Relaxed structures from a DFT study of a neutral Mg atom on Ga's site in clean GaN(000-1)-2×2 with Ga adatoms

They can include metastable forms and reference structures, such as a clean host or a free molecule. Learned potentials proposed many of the starting structures, and made any amorphous part.

A slab (Ga62H18MgN63, net moment 0.4 μB), relaxed in r2SCAN+rVV10 with the first 45 atoms held:
144
Lattice="11.0051 0 0 -5.5026 9.5307 0 0 0 27.5" pbc="T T F"
H 3.243 0.852 6
H 8.646 2.382 6
H -0.883 3.12 6
H -2.26 4.028 6
H 3.143 5.559 6
H 4.619 6.297 6
H 3.243 7.205 6
H -2.359 8.736 6
H -0.883 9.474 6
N 3.668 0 6.337
N -1.834 3.177 6.337
N 3.668 6.354 6.337
H 9.171 0 6.707
H 0.917 1.588 6.707
H 6.42 1.588 6.707
H 3.668 3.177 6.707
H 0.917 4.765 6.707
H 6.42 4.765 6.707
H -1.834 6.354 6.707
H -4.585 7.942 6.707
H 0.917 7.942 6.707
Ga 3.668 0 8.277
Ga 9.171 0 8.277
Ga 0.917 1.588 8.277
Ga 6.42 1.588 8.277
Ga -1.834 3.177 8.277
Ga 3.668 3.177 8.277
Ga 0.917 4.765 8.277
Ga 6.42 4.765 8.277
Ga -1.834 6.354 8.277
Ga 3.668 6.354 8.277
Ga -4.585 7.942 8.277
Ga 0.917 7.942 8.277
N 1.834 0 8.915
N 7.337 0 8.915
N -0.917 1.588 8.915
N 4.586 1.588 8.915
N 1.834 3.177 8.915
N 7.337 3.177 8.915
N -0.917 4.765 8.915
N 4.585 4.765 8.915
N -3.668 6.354 8.915
N 1.834 6.354 8.915
N -0.917 7.942 8.915
N 4.585 7.942 8.915
Ga 7.337 0.005 10.849
Ga -3.668 6.356 10.85
Ga 1.841 0.005 10.865
Ga -0.916 1.594 10.862
Ga 4.578 1.606 10.874
Ga 1.855 3.182 10.853
Ga 7.339 3.178 10.865
Ga -0.914 4.764 10.87
Ga 4.576 4.755 10.865
Ga 1.841 6.351 10.866
Ga 4.585 7.939 10.869
Ga -0.919 7.95 10.861
N 9.171 0.003 11.507
N 0.914 1.587 11.502
N 6.427 1.587 11.512
N 3.669 3.181 11.452
N 9.169 3.174 11.518
N 0.917 4.767 11.515
N 6.422 4.767 11.503
N -1.835 6.358 11.507
N 3.668 6.353 11.521
N -4.582 7.944 11.512
N 0.917 7.941 11.502
N -1.835 9.525 11.517
Ga 0.908 1.597 13.447
Ga 6.414 4.773 13.447
Ga 0.917 7.936 13.442
Ga 9.164 0.003 13.453
Ga 6.418 1.574 13.464
Mg 3.657 3.185 13.486
Ga 9.162 3.169 13.467
Ga 0.913 4.75 13.468
Ga 3.674 6.346 13.472
Ga -1.84 6.359 13.453
Ga -4.579 7.943 13.46
Ga -1.828 9.525 13.468
N 1.826 0.011 14.114
N 4.628 1.515 14.092
N 10.082 1.58 14.114
N 1.731 3.163 14.15
N 7.328 3.187 14.116
N -0.936 4.772 14.069
N -3.662 6.355 14.114
N 1.826 6.362 14.118
N -0.903 7.926 14.114
N 4.588 7.958 14.069
N 1.84 9.507 14.113
N 4.648 4.848 14.153
Ga 4.59 1.584 15.979
Ga -0.917 4.772 15.991
Ga 4.582 7.946 15.992
Ga 1.816 0.029 16.066
Ga -0.892 1.591 16.066
Ga 1.799 3.16 16.059
Ga 7.322 3.207 16.068
Ga 4.62 4.786 16.064
Ga 7.323 6.334 16.066
Ga 1.818 6.381 16.072
Ga -0.892 7.945 16.065
Ga 1.82 9.511 16.064
N 3.664 0.001 16.637
N 9.17 0.002 16.636
N 6.423 1.593 16.639
N -1.833 3.183 16.633
N 3.666 3.182 16.617
N 0.909 4.778 16.648
N -1.835 6.357 16.637
N 3.663 6.368 16.648
N 6.415 7.945 16.633
N 0.911 1.587 16.881
N 6.425 4.771 16.883
N 0.913 7.95 16.872
Ga 3.716 0.093 18.548
Ga 3.714 3.096 18.532
Ga 6.315 1.593 18.55
Ga -1.775 3.286 18.553
Ga 0.789 4.774 18.562
Ga -1.778 6.252 18.555
Ga 3.723 6.467 18.563
Ga 6.296 7.946 18.553
Ga 3.728 9.431 18.554
Ga 0.914 1.591 18.955
Ga 6.419 4.769 18.957
Ga 0.914 7.947 18.959
N 4.58 1.598 19.189
N 4.585 7.95 19.249
N 7.395 0.109 19.329
N 9.967 1.593 19.325
N 7.396 3.075 19.33
N 1.892 3.286 19.323
N -0.924 4.769 19.254
N 4.462 4.769 19.324
N 1.89 6.256 19.334
N -3.612 6.462 19.325
N -1.041 7.947 19.329
N -3.611 9.429 19.33
Ga 8.26 1.593 20.27
Ga 2.748 4.769 20.269
Ga -2.758 7.94 20.27

A slab (Ga62H18MgN63, net moment 0.6 μB), relaxed in r2SCAN+rVV10 with the first 45 atoms held:
144
Lattice="11.0051 0 0 -5.5026 9.5307 0 0 0 27.5" pbc="T T F"
H 3.243 0.852 6
H 8.646 2.382 6
H -0.883 3.12 6
H -2.26 4.028 6
H 3.143 5.559 6
H 4.619 6.297 6
H 3.243 7.205 6
H -2.359 8.736 6
H -0.883 9.474 6
N 3.668 0 6.337
N -1.834 3.177 6.337
N 3.668 6.354 6.337
H 9.171 0 6.707
H 0.917 1.588 6.707
H 6.42 1.588 6.707
H 3.668 3.177 6.707
H 0.917 4.765 6.707
H 6.42 4.765 6.707
H -1.834 6.354 6.707
H -4.585 7.942 6.707
H 0.917 7.942 6.707
Ga 3.668 0 8.277
Ga 9.171 0 8.277
Ga 0.917 1.588 8.277
Ga 6.42 1.588 8.277
Ga -1.834 3.177 8.277
Ga 3.668 3.177 8.277
Ga 0.917 4.765 8.277
Ga 6.42 4.765 8.277
Ga -1.834 6.354 8.277
Ga 3.668 6.354 8.277
Ga -4.585 7.942 8.277
Ga 0.917 7.942 8.277
N 1.834 0 8.915
N 7.337 0 8.915
N -0.917 1.588 8.915
N 4.586 1.588 8.915
N 1.834 3.177 8.915
N 7.337 3.177 8.915
N -0.917 4.765 8.915
N 4.585 4.765 8.915
N -3.668 6.354 8.915
N 1.834 6.354 8.915
N -0.917 7.942 8.915
N 4.585 7.942 8.915
Ga 7.337 0.005 10.849
Ga -3.668 6.356 10.85
Ga 1.84 0.004 10.865
Ga -0.917 1.594 10.862
Ga 4.577 1.606 10.873
Ga 1.855 3.181 10.853
Ga 7.338 3.178 10.865
Ga -0.914 4.764 10.87
Ga 4.576 4.755 10.865
Ga 1.841 6.351 10.866
Ga -0.919 7.95 10.861
Ga 4.585 7.939 10.869
N 9.171 0.003 11.507
N 0.914 1.587 11.503
N 6.427 1.587 11.511
N 3.669 3.181 11.451
N 9.169 3.175 11.518
N 0.917 4.767 11.515
N 6.422 4.767 11.503
N -1.835 6.358 11.507
N 3.668 6.354 11.521
N -4.582 7.944 11.512
N 0.917 7.941 11.502
N -1.836 9.525 11.517
Ga 0.908 1.598 13.447
Ga 6.413 4.774 13.447
Ga 0.917 7.937 13.442
Ga 9.165 0.004 13.453
Ga 6.418 1.576 13.462
Mg 3.657 3.187 13.485
Ga 9.163 3.17 13.466
Ga 0.914 4.752 13.468
Ga 3.674 6.347 13.472
Ga -1.839 6.359 13.453
Ga -4.579 7.944 13.46
Ga -1.828 9.525 13.466
N 1.826 0.012 14.115
N 4.627 1.516 14.09
N 10.082 1.581 14.115
N 7.328 3.188 14.115
N -0.936 4.772 14.069
N -3.662 6.355 14.114
N 1.826 6.363 14.118
N -0.903 7.927 14.114
N 4.588 7.959 14.069
N 1.84 9.508 14.112
N 1.731 3.164 14.15
N 4.647 4.847 14.152
Ga 4.589 1.584 15.975
Ga -0.918 4.772 15.991
Ga 4.581 7.947 15.991
Ga 1.814 0.029 16.065
Ga -0.894 1.592 16.066
Ga 1.797 3.16 16.058
Ga 7.322 3.209 16.066
Ga 4.62 4.789 16.061
Ga 7.323 6.336 16.065
Ga 1.818 6.381 16.071
Ga -0.892 7.944 16.063
Ga 1.821 9.51 16.062
N 3.663 0.002 16.635
N 9.169 0.003 16.638
N 6.421 1.594 16.636
N -1.834 3.184 16.635
N 3.666 3.182 16.615
N -1.836 6.358 16.639
N 3.662 6.369 16.65
N 6.414 7.946 16.636
N 0.908 4.779 16.65
N 0.911 1.588 16.883
N 6.425 4.771 16.883
N 0.913 7.951 16.872
Ga 3.71 0.085 18.544
Ga 6.324 1.595 18.545
Ga 3.708 3.107 18.528
Ga -1.776 3.288 18.554
Ga 0.788 4.775 18.563
Ga -1.778 6.253 18.555
Ga 3.723 6.47 18.563
Ga 6.294 7.947 18.554
Ga 3.728 9.432 18.555
Ga 0.913 1.592 18.953
Ga 6.419 4.771 18.954
Ga 0.914 7.948 18.956
N 4.579 1.599 19.161
N 7.393 0.111 19.331
N 9.967 1.594 19.326
N 7.394 3.076 19.332
N 1.892 3.287 19.327
N -0.925 4.771 19.256
N 4.461 4.77 19.326
N 1.889 6.258 19.335
N -3.613 6.462 19.326
N -1.042 7.949 19.33
N 4.584 7.951 19.256
N -3.61 9.43 19.332
Ga 8.262 1.594 20.273
Ga 2.745 4.775 20.271
Ga -2.76 7.938 20.273
